Relaxed point defects in V8C7 (P4332)

Each is one defect in a periodic cell, named by the atoms that it adds and removes. Nearby atoms may have rearranged, and its site needn't be the most stable one. Unless it was free, the lattice is the bulk crystal's, which may come from another functional.

One interstitial H atom (C28HV32), relaxed in r2SCAN with the lattice free:
61
Lattice="8.2998 -0.001 -0.001 -0.001 8.2998 -0.001 8.2977 8.2977 8.2977" pbc="T T T"
V 1.082 7.27 0.852
C 1.032 1.021 1.016
C 5.182 1.029 1.008
V 5.016 3.047 0.991
V 1.195 3.072 0.965
C 3.106 3.062 0.981
C 5.215 5.137 1.015
C 1.023 5.171 1.024
V 3.08 5.2 1.045
V 7.305 5.336 1.04
C 7.29 7.247 1.049
C 3.099 7.253 1.015
V 5.153 7.273 0.986
V 7.28 9.157 1.066
V 3.082 9.27 1.178
V 5.207 5.118 2.935
V 9.306 5.005 3.041
V 3.129 3.119 3.113
C 5.189 3.101 3.088
C 9.297 3.094 3.056
C 3.103 5.179 3.096
C 7.259 5.17 3.087
V 3.269 7.2 3.109
C 5.181 7.214 3.121
V 7.093 7.227 3.136
V 5.209 9.35 3.063
C 7.263 9.32 3.082
C 11.371 9.285 3.088
V 9.279 9.483 3.065
V 7.209 11.414 3.252
V 11.356 9.295 4.998
V 7.411 5.223 5.139
C 9.331 5.204 5.131
V 11.25 5.196 5.111
V 7.282 9.291 5.136
H 5.181 5.17 5.165
C 7.259 7.24 5.157
C 11.402 7.248 5.164
V 13.454 7.4 5.217
C 9.338 9.312 5.164
C 13.446 9.319 5.197
V 13.427 11.239 5.19
C 7.224 11.426 5.164
V 9.359 11.368 5.192
C 11.41 11.391 5.172
V 9.355 7.294 5.33
V 7.236 11.441 7.076
V 7.233 7.222 7.217
C 13.472 7.247 7.234
C 9.365 7.279 7.24
C 9.33 11.387 7.246
C 13.48 11.391 7.242
V 11.423 11.557 7.192
C 7.249 13.462 7.242
C 11.436 13.469 7.207
V 11.45 15.381 7.22
V 13.645 9.343 7.288
V 9.167 9.371 7.263
C 15.556 9.353 7.273
V 9.3 13.441 7.265
V 13.532 13.443 7.394

One interstitial Co atom (C56CoV64), relaxed in r2SCAN with the lattice free:
121
Lattice="8.3056 8.3068 -0.0299 8.306 -0.0303 8.3052 -16.5804 -16.5847 -16.5815" pbc="T T T"
C -13.461 -13.512 -15.596
C -11.351 -11.435 -15.561
C -15.535 -15.546 -15.538
C -9.27 -9.32 -15.533
V -11.361 -11.452 -13.65
C -11.381 -13.472 -13.484
V -13.438 -13.443 -13.453
C -9.308 -11.398 -13.486
C -5.194 -7.282 -13.493
V -5.215 -7.277 -11.559
C -9.343 -13.449 -11.404
C -7.232 -11.365 -11.443
V -9.146 -11.349 -11.431
C -9.314 -9.328 -11.416
C -5.155 -9.33 -11.414
C -3.086 -7.276 -11.421
C -7.235 -7.249 -11.416
V -3.131 -5.349 -11.408
V -7.213 -9.271 -11.24
V -9.33 -13.443 -9.494
C -5.123 -11.409 -9.366
V -5.102 -9.478 -9.355
C -3.056 -9.377 -9.366
V -2.778 -7.351 -9.405
C -3.114 -5.204 -9.371
C -1.028 -3.112 -9.363
C -9.206 -15.542 -9.295
C -7.227 -13.49 -9.319
V -7.263 -11.442 -9.302
C -7.211 -9.298 -9.328
V -3.055 -3.117 -9.193
Co -4.678 -6.744 -8.807
V -7.229 -9.344 -7.411
V -7.067 -13.522 -7.299
V -3.109 -9.318 -7.276
C -3.119 -7.278 -7.308
C -5.188 -5.25 -7.336
V -3.258 -5.239 -7.296
C -3.071 -3.144 -7.283
C 1.047 -3.122 -7.277
V -0.979 -2.952 -7.259
V -5.191 -11.4 -7.227
C -5.197 -9.376 -7.218
V -0.971 -7.438 -7.227
C -0.998 -1.033 -7.248
V -5.334 -7.439 -6.949
V -3.087 -3.165 -5.369
V 1.025 -3.286 -5.261
C -5.165 -11.421 -5.172
C -1.012 -7.27 -5.201
V -3.07 -7.244 -5.213
V 1.017 -7.106 -5.215
C -3.099 -5.187 -5.193
C 1.021 -5.195 -5.241
C -1.029 -3.116 -5.205
V 3.156 3.149 -5.164
V -4.993 -9.416 -5.107
C -3.083 -9.384 -5.139
V -1.172 -9.369 -5.131
C 3.079 0.999 -5.104
V -1.083 -5.173 -5.037
C 3.138 -5.164 -3.156
V -0.864 -3.061 -3.154
C 1.044 -3.061 -3.172
V 2.958 -3.041 -3.201
V 3.084 1.026 -3.232
V -0.984 -7.296 -3.136
C -1.061 -5.156 -3.12
V 1.065 -5.21 -3.114
C -1.01 -1.046 -3.139
C 3.138 -1.02 -3.114
V 5.201 -0.87 -3.077
C 1.067 1.049 -3.115
C 5.185 1.042 -3.098
V 5.155 2.953 -3.114
C 3.136 3.136 -3.123
V 1.074 -0.979 -2.951
V -1.049 -5.138 -1.202
V 3.043 -4.896 -1.219
V -1.05 -9.388 -1.055
C 3.157 -3.019 -1.09
V -1.014 -1.093 -1.068
V 3.185 -1.146 -1.064
C 5.207 -1.042 -1.056
C 5.2 3.111 -1.059
C 7.266 5.18 -1.066
V 0.909 -7.227 -0.999
C 1.021 -5.174 -1.045
V 1.002 -3.105 -1.006
C 1.091 -0.995 -1.036
V 5.379 1.061 -0.999
C 7.291 1.069 -1.019
V 5.251 5.168 -0.893
V 1.099 -1.015 0.878
V 1.211 -5.224 1
C 3.117 -1.034 1.046
V 5.174 -1.025 1.006
C 5.196 1.034 1.015
V 5.032 3.057 0.996
C 9.346 5.189 1.021
V 7.325 5.354 1.046
V 3.096 -3.079 1.056
V 7.297 0.855 1.078
C 9.316 0.998 1.056
V 3.096 0.981 1.206
V 9.33 5.015 3.038
C 3.124 -3.126 3.122
V 3.287 -1.103 3.141
C 5.2 -1.096 3.136
V 7.112 -1.09 3.15
C 7.275 1.021 3.093
V 5.226 1.052 3.074
V 9.284 1.196 3.119
C 9.316 3.106 3.065
V 7.218 3.133 3.265
V 7.345 0.987 5.135
V 11.262 5.206 5.123
V 9.383 3.084 5.203
V 13.496 7.387 5.185
V 11.453 3.263 7.196
V 9.247 1.07 7.287

One interstitial Cl atom (C56ClV64), relaxed in r2SCAN with the lattice free:
121
Lattice="-8.333 -8.333 0 0 8.333 8.333 16.6703 16.6619 -16.6619" pbc="T T T"
V 9.317 9.54 -13.594
C 9.336 11.453 -13.588
C 15.631 17.7 -13.55
V 7.123 7.257 -13.491
V 11.487 11.483 -13.541
C 11.459 13.538 -13.541
C 13.546 15.576 -13.503
V 7.298 9.339 -11.496
C 11.468 11.463 -11.473
C 9.373 13.576 -11.502
V 11.286 13.581 -11.521
C 11.459 15.623 -11.456
C 15.583 19.823 -11.465
V 9.4 11.426 -11.438
V 13.519 15.786 -11.411
C 13.503 17.7 -11.423
V 7.245 11.509 -9.553
V 3.168 3.412 -9.456
C 5.197 7.289 -9.387
V 7.236 7.251 -9.412
C 9.363 11.461 -9.371
V 9.343 13.528 -9.352
C 11.497 13.604 -9.416
V 11.511 15.478 -9.402
C 9.415 15.656 -9.379
C 13.536 19.776 -9.379
C 15.621 21.862 -9.379
V 5.348 9.39 -9.328
C 7.222 9.403 -9.342
V 9.081 9.443 -9.337
V 9.428 15.64 -7.465
C 1.021 1.036 -7.278
V 1.21 3.107 -7.341
V 3.094 5.257 -7.264
V 5.184 7.309 -7.322
C 5.204 9.374 -7.309
C 9.37 13.542 -7.289
V 7.347 13.703 -7.27
C 7.336 15.613 -7.256
C 11.452 15.629 -7.302
C 9.383 17.7 -7.302
C 11.459 19.744 -7.335
V 13.373 19.731 -7.32
C 13.583 21.823 -7.293
V 7.294 9.197 -7.241
V 11.436 17.648 -7.158
V 13.569 21.812 -5.383
V 1.015 5.033 -5.268
V 5.242 9.399 -5.269
C 11.423 17.662 -5.284
V -1.211 -1.073 -5.162
V 0.984 1.208 -5.218
C 1.005 3.121 -5.245
V 3.155 3.153 -5.16
C 3.124 5.205 -5.212
V 3.296 7.228 -5.211
C 5.21 7.249 -5.185
C 7.294 9.369 -5.218
C 5.217 11.456 -5.222
C 7.291 13.535 -5.214
V 7.238 11.478 -5.046
V 3.05 9.325 -3.424
V -0.987 1.005 -3.166
C 1.039 5.232 -3.167
V 2.952 5.206 -3.189
C 3.124 7.265 -3.151
V 7.46 13.588 -3.157
V 1.065 3.095 -3.108
V 5.196 7.454 -3.089
C 5.175 9.369 -3.099
V 5.165 11.283 -3.119
C 7.261 11.488 -3.134
C 7.284 15.61 -3.136
C 9.365 17.691 -3.143
V 1.053 7.328 -2.963
V -1.046 3.176 -1.22
V -5.188 -5.074 -1.102
C -5.174 -3.2 -1.088
C -3.117 -1.059 -1.059
V 3.199 6.993 -1.092
V -2.833 1.08 -0.974
C -0.973 1.075 -1.014
V 0.901 1.089 -1.027
C 1.045 3.108 -1.043
V 1.007 5.147 -1.018
C 1.073 7.318 -1.048
Cl 3.124 9.369 -1.048
C 5.228 11.472 -1.048
C 7.288 13.532 -1.048
V 5.265 13.532 -0.876
V 1.084 7.297 0.867
V -7.125 -5.236 0.981
V -3.152 -1.021 1.009
C -3.114 1.046 1.044
C 1.032 5.195 1.039
C 3.114 7.277 1.046
C 3.124 11.42 1.003
V 5.039 11.409 1.023
C 5.244 13.505 1.037
V -5.238 -3.124 1.066
V -0.996 0.864 1.092
V -0.989 5.371 1.061
C -1.012 7.283 1.071
V 3.08 9.294 1.328
V 5.233 13.482 2.949
V -7.32 -3.299 3.062
V -3.094 1.065 3.111
C -3.121 3.128 3.125
C -1.043 5.203 3.118
V -5.037 -1.105 3.165
C -5.248 1.001 3.187
V -1.099 3.147 3.286
V -5.262 1.015 5.061
V -3.179 2.952 5.224
C -5.203 3.115 5.212
V -0.874 5.259 5.173
C -1.035 7.281 5.193
C 1.052 9.363 5.205
V -7.27 -0.994 5.369
V -1.049 7.254 7.255
V -3.069 5.156 7.456
